Relaxed surfaces of Sr3Bi2O (Pbam)

Miller indices refer to the conventional cell with roughly a = 12.1 Å, b = 12.3 Å, c = 4.8 Å. A slab's termination, or an adsorbate's site, needn't be the most stable one. Unless it was free, the lattice is the bulk crystal's, which may come from another functional.

A (010) slab (8 Bi, 4 O and 12 Sr atoms), relaxed in r2SCAN:
24
Lattice="4.8888 0 0 0 12.1226 0 0 0 27.5714" pbc="T T F"
Sr 0 9.293 7.869
O 2.444 8.796 8.169
Sr 2.444 6.548 8.886
Bi 0 0.244 9.244
Bi 0 4.53 9.965
Sr 2.444 10.081 10.42
Sr 2.444 2.158 10.823
Bi 0 7.513 11.03
Bi 0 11.852 12.252
Sr 2.444 5.585 12.78
O 2.444 3.252 12.936
Sr 0 2.885 13.501
Sr 0 8.946 14.07
O 2.444 9.313 14.635
Sr 2.444 11.646 14.792
Bi 0 5.791 15.32
Bi 0 1.452 16.541
Sr 2.444 8.22 16.749
Sr 2.444 4.02 17.152
Bi 0 10.591 17.607
Bi 0 6.305 18.328
Sr 2.444 0.487 18.685
O 2.444 2.735 19.402
Sr 0 3.232 19.703

A (110) slab (16 Bi, 8 O and 24 Sr atoms), relaxed in r2SCAN:
48
Lattice="4.8888 0 0 0 17.4602 0 0 0 32.6432" pbc="T T F"
Sr 0 16.838 7.66
O 2.444 16.497 8.205
Bi 0 2.609 8.513
Bi 0 12.079 8.659
Sr 2.444 14.327 9.138
Sr 2.444 4.901 9.33
Sr 2.444 0.582 10.123
Bi 0 7.383 10.365
Sr 2.444 10.083 10.459
Bi 0 15.575 11.18
O 2.444 4.36 11.58
Sr 0 3.677 11.75
Sr 0 12.313 12.072
O 2.444 11.664 12.247
Bi 0 0.572 12.962
Sr 2.444 6.198 13.015
Bi 0 8.717 13.051
Sr 2.444 15.622 13.839
Sr 2.444 10.964 14.474
Sr 2.444 1.803 15.093
Bi 0 4.575 15.146
Bi 0 13.466 15.339
O 2.444 16.978 15.772
Sr 0 7.816 16.277
Sr 0 16.807 16.366
O 2.444 7.645 16.871
Bi 0 11.158 17.304
Bi 0 2.588 17.498
Sr 2.444 5.361 17.55
Sr 2.444 13.66 18.169
Sr 2.444 9.002 18.805
Sr 2.444 0.965 19.628
Bi 0 15.906 19.592
Bi 0 6.592 19.681
O 2.444 12.96 20.396
Sr 0 12.311 20.571
Sr 0 3.486 20.893
O 2.444 2.804 21.064
Bi 0 9.048 21.463
Sr 2.444 14.541 22.184
Bi 0 17.24 22.278
Sr 2.444 6.581 22.52
Sr 2.444 2.263 23.314
Sr 2.444 10.297 23.505
Bi 0 12.545 23.984
Bi 0 4.555 24.13
O 2.444 8.126 24.438
Sr 0 7.786 24.983

A (120) slab (32 Bi, 16 O and 48 Sr atoms), relaxed in r2SCAN with the first 40 atoms held:
96
Lattice="9.7776 0 0 0 27.3081 0 0 0 26.5564" pbc="T T F"
O 2.444 12.121 11.413
O 7.333 12.121 11.413
Sr 2.444 18.201 11.554
Sr 7.333 18.201 11.554
Sr 2.444 22.125 11.551
Sr 7.333 22.125 11.551
O 2.444 26.255 11.661
O 7.333 26.255 11.661
Bi 0 3.618 11.841
Bi 4.889 3.618 11.841
Sr 0 25.711 12.021
Sr 4.889 25.711 12.021
Sr 0 12.141 12.064
Sr 4.889 12.141 12.064
Bi 0 15.552 12.238
Bi 4.889 15.552 12.238
Bi 0 8.686 12.312
Bi 4.889 8.686 12.312
Sr 2.444 6.089 12.353
Sr 7.333 6.089 12.353
Sr 2.444 1.151 12.501
Sr 7.333 1.151 12.501
Bi 0 20.044 13.278
Bi 4.889 20.044 13.278
Bi 0 23.007 13.947
Bi 4.889 23.007 13.947
Sr 2.444 14.593 14.724
Sr 7.333 14.593 14.724
Bi 0 7.058 14.912
Bi 4.889 7.058 14.912
Sr 2.444 9.655 14.872
Sr 7.333 9.655 14.872
Bi 0 0.192 14.987
Bi 4.889 0.192 14.987
Sr 0 3.603 15.16
Sr 4.889 3.603 15.16
Sr 0 17.341 15.204
Sr 4.889 17.341 15.204
Bi 0 12.126 15.384
Bi 4.889 12.126 15.384
Bi 0 9.401 8.126
Bi 0 12.251 8.079
Bi 4.889 11.704 8.436
Bi 0 23.651 9.305
Bi 4.889 23.657 9.302
Sr 2.468 3.685 9.426
Sr 7.31 3.685 9.426
Bi 0 16.537 9.426
Sr 2.443 26.037 9.358
Sr 7.335 26.037 9.358
Bi 4.889 16.647 9.455
Sr 0 20.21 9.503
Sr 4.889 20.226 9.509
Bi 0 1.415 9.628
Bi 4.889 1.384 9.648
Sr 0 6.586 9.64
Sr 4.889 6.693 9.604
O 2.505 5.987 9.876
O 7.272 5.987 9.876
Sr 2.559 13.987 9.933
Sr 7.218 13.987 9.933
Sr 2.528 10.172 10.19
Sr 7.249 10.172 10.19
O 2.437 20.148 10.223
O 7.34 20.148 10.223
O 2.436 16.742 15.566
O 7.342 16.742 15.566
Sr 2.44 20.814 15.853
Sr 7.338 20.814 15.853
Sr 2.434 24.722 15.857
Sr 7.343 24.722 15.857
O 2.344 3.565 16.029
O 7.433 3.565 16.029
Sr 2.414 5.709 16.912
Sr 7.363 5.709 16.912
Sr 2.486 1.463 17.134
Sr 7.291 1.463 17.134
O 2.435 22.795 17.176
O 7.343 22.795 17.176
O 2.419 9.67 17.368
O 7.359 9.67 17.368
Sr 0 9.166 17.582
Bi 4.889 14.321 17.612
Bi 0 14.251 17.666
Sr 4.889 8.908 17.76
Sr 2.488 11.997 17.79
Sr 7.29 11.997 17.79
Bi 4.889 26.385 17.821
Bi 0 26.468 17.849
Sr 2.441 16.922 17.886
Sr 7.336 16.922 17.886
Sr 0 22.729 17.887
Sr 4.889 22.728 17.867
Bi 0 19.31 18.006
Bi 4.889 19.308 18
Bi 4.889 5.682 18.907

A (130) slab (24 Bi, 12 O and 36 Sr atoms), relaxed in r2SCAN with the first 31 atoms held:
72
Lattice="4.8888 0 0 0 38.4775 0 0 0 29.247" pbc="T T F"
Bi 0 29.026 12.269
Bi 0 10.023 12.35
Bi 0 4.94 12.618
O 2.444 32.54 12.588
Sr 2.444 7.46 12.766
O 2.444 0.292 13.118
Sr 2.444 26.504 13.33
Sr 2.444 2.595 13.629
Sr 2.444 34.667 13.607
Sr 0 38.284 13.552
Sr 2.444 16.217 13.879
Sr 2.444 22.622 13.902
Sr 0 19.006 13.956
Sr 2.444 30.786 14.179
O 2.444 18.52 14.391
Sr 2.444 11.353 14.742
Bi 0 13.872 14.89
O 2.444 24.75 14.921
Bi 0 8.789 15.158
Bi 0 28.263 15.24
Sr 0 24.864 15.563
Bi 0 32.86 15.618
Bi 0 35.888 15.85
Sr 0 5.407 15.905
Bi 0 2.007 16.228
Bi 0 21.481 16.309
O 2.444 5.521 16.547
Bi 0 16.398 16.577
Sr 2.444 18.917 16.725
O 2.444 11.75 17.077
Sr 2.444 37.962 17.289
Bi 0 13.112 7.753
Bi 0 10.253 7.905
Sr 0 20.867 8.082
Bi 0 17.515 8.386
O 2.444 21.232 8.553
Sr 2.444 15.142 9.324
Sr 0 7.643 9.957
Sr 2.444 11.292 10.012
Sr 2.444 23.129 9.952
Sr 2.444 4.665 10.229
Sr 2.444 19.277 10.241
O 2.444 6.992 10.365
Bi 0 2.422 10.769
Sr 2.444 38.234 10.866
O 2.444 13.418 10.987
Bi 0 35.872 11.142
Bi 0 16.892 11.35
Sr 0 13.473 11.538
Bi 0 21.468 11.662
Bi 0 24.647 11.658
Sr 0 32.534 11.872
Sr 2.444 14.158 17.22
Sr 2.444 7.725 17.27
Sr 0 11.235 17.465
Sr 2.444 27.747 17.818
Sr 2.444 3.533 18.038
Sr 0 30.571 17.964
Sr 2.444 34.089 18.022
O 2.444 29.991 18.376
Sr 2.444 22.658 18.636
Bi 0 25.282 18.865
O 2.444 36.283 18.947
Bi 0 20.091 19.012
Bi 0 1.461 19.213
Sr 0 36.323 19.652
Bi 0 32.926 20.417
Sr 2.444 30.507 20.643
Bi 0 27.805 20.73
O 2.444 23.17 21.157
Sr 2.444 25.541 21.195
Sr 0 22.599 21.296
